Relaxed structures from a DFT study of gaseous MoCl5(SMe2); name: pentachloro(dimethyl sulfide)molybdenum

They can include metastable forms and fragments. An ion may have rearranged or come apart. Learned potentials proposed many of the starting structures.

The neutral form of MoCl5(SMe2) (2 C, 5 Cl, 6 H, 1 Mo and 1 S atoms, doublet), relaxed in ωB97X-D3(BJ):
15
pbc="F F F"
Mo -1.392 0.586 -1.167
Cl -3.168 1.736 -1.893
Cl 0.073 2.16 -1.999
Cl -2.723 -1.087 -0.302
Cl -0.938 -0.728 -2.94
Cl -1.277 1.558 0.891
C 0.205 -1.439 1.314
S 0.673 -0.709 -0.252
C 1.872 0.5 0.302
H -0.223 -0.678 1.981
H 1.099 -1.894 1.762
H -0.544 -2.212 1.105
H 2.697 -0.035 0.792
H 2.241 1.026 -0.586
H 1.406 1.217 0.991

The cation of MoCl5(SMe2) (2 C, 5 Cl, 6 H, 1 Mo and 1 S atoms, charge +1, singlet), relaxed in ωB97X-D3(BJ):
15
pbc="F F F"
Mo -1.452 0.615 -1.185
Cl -3.196 1.736 -1.857
Cl 0.133 2.031 -1.881
Cl -2.519 -1.147 -0.318
Cl -1.028 -0.619 -2.988
Cl -1.374 1.564 0.852
C 0.199 -1.415 1.322
S 0.633 -0.691 -0.259
C 1.861 0.498 0.279
H -0.264 -0.672 1.985
H 1.13 -1.797 1.764
H -0.48 -2.256 1.143
H 2.625 -0.06 0.838
H 2.323 0.942 -0.609
H 1.41 1.272 0.915

The anion of MoCl5(SMe2) (2 C, 5 Cl, 6 H, 1 Mo and 1 S atoms, charge -1, triplet), relaxed in ωB97X-D3(BJ):
15
pbc="F F F"
Mo -0.881 1.181 1.201
Cl 1.253 1.481 2.253
Cl -1.748 3.096 2.098
Cl -1.369 -0.329 2.899
Cl 0.074 2.146 -0.717
Cl -2.916 0.679 0.07
C 1.745 -0.837 -0.089
S -0.028 -1.016 0.099
C -0.518 -1.004 -1.624
H 2.174 -0.819 0.92
H 2.135 -1.691 -0.661
H 1.97 0.117 -0.585
H -0.178 -0.077 -2.104
H -1.614 -1.033 -1.64
H -0.1 -1.892 -2.119

The neutral form of MoCl4(SMe2) (2 C, 4 Cl, 6 H, 1 Mo and 1 S atoms, triplet), relaxed in ωB97X-D3(BJ):
14
pbc="F F F"
Mo -0.39 1.398 1.351
Cl 1.814 1.175 0.942
Cl -1.363 -0.099 2.723
Cl -1.632 2.572 -0.116
Cl -0.173 3.063 2.898
C 0.274 -1.836 0.144
S -0.755 -0.46 -0.364
C 0.09 0.049 -1.86
H -0.118 -2.195 1.104
H 1.316 -1.509 0.265
H 0.202 -2.636 -0.606
H 1.141 0.284 -1.643
H 0.017 -0.753 -2.607
H -0.423 0.946 -2.231

The cation of MoCl4(SMe2) (2 C, 4 Cl, 6 H, 1 Mo and 1 S atoms, charge +1, doublet), relaxed in ωB97X-D3(BJ):
14
pbc="F F F"
Mo -0.529 1.253 1.457
Cl -0.935 -0.368 2.869
Cl -2.314 1.927 0.383
Cl 1.488 1.619 0.673
Cl -0.442 2.901 2.929
C 0.824 -1.68 0.035
S -0.602 -0.634 -0.247
C -0.237 0.069 -1.853
H 0.724 -2.116 1.038
H 1.754 -1.099 -0.04
H 0.811 -2.484 -0.713
H 0.738 0.575 -1.845
H -0.242 -0.745 -2.591
H -1.038 0.781 -2.095

The anion of MoCl4(SMe2) (2 C, 4 Cl, 6 H, 1 Mo and 1 S atoms, charge -1, quartet), relaxed in ωB97X-D3(BJ):
14
pbc="F F F"
Mo -0.352 -1.255 1.498
Cl -0.43 -2.941 3.137
Cl -2.129 -2.244 0.212
Cl 1.522 -1.792 0.207
Cl 0.566 0.362 3.022
C -0.699 0.11 -1.714
S -0.692 0.746 -0.037
C 0.859 1.644 -0.064
H 0.193 -0.513 -1.868
H -0.731 0.949 -2.425
H -1.593 -0.517 -1.812
H 1.008 2.05 0.943
H 0.803 2.453 -0.807
H 1.677 0.946 -0.292
